Relaxed structures: MgSe/MgS on Hg0.1875Cd0.8125S(001)

Each layer is strained to the substrate's lattice, and an alloy is one quasirandom cell.

Bulk MgSe, strained in its (001) plane (MgSe), relaxed in r2SCAN+rVV10:
{"group": "I-4m2", "cell": {"a": 4.151, "c": 6.022}, "sites": [["Mg", "2d", 0, 0.5, 0.75], ["Se", "2b", 0, 0, 0.5]]}

A superlattice of the two layers (12 Mg, 6 S and 6 Se atoms), relaxed in r2SCAN:
24
Lattice="4.1514 0 0 0 4.1514 0 0 0 33.9559" pbc="T T T"
Mg 0 0 0.73
Se 2.076 0 2.229
Mg 2.076 2.076 3.732
Se 0 2.076 5.238
Mg 0 0 6.743
Se 2.076 0 8.248
Mg 2.076 2.076 9.752
Se 0 2.076 11.255
Mg 0 0 12.757
Se 2.076 0 14.259
Mg 2.076 2.076 15.76
Se 0 2.076 17.258
Mg 0 0 18.753
S 2.076 0 20.087
Mg 2.076 2.076 21.412
S 0 2.076 22.734
Mg 0 0 24.058
S 2.076 0 25.382
Mg 2.076 2.076 26.707
S 0 2.076 28.032
Mg 0 0 29.359
S 2.076 0 30.686
Mg 2.076 2.076 32.014
S 0 2.076 33.346
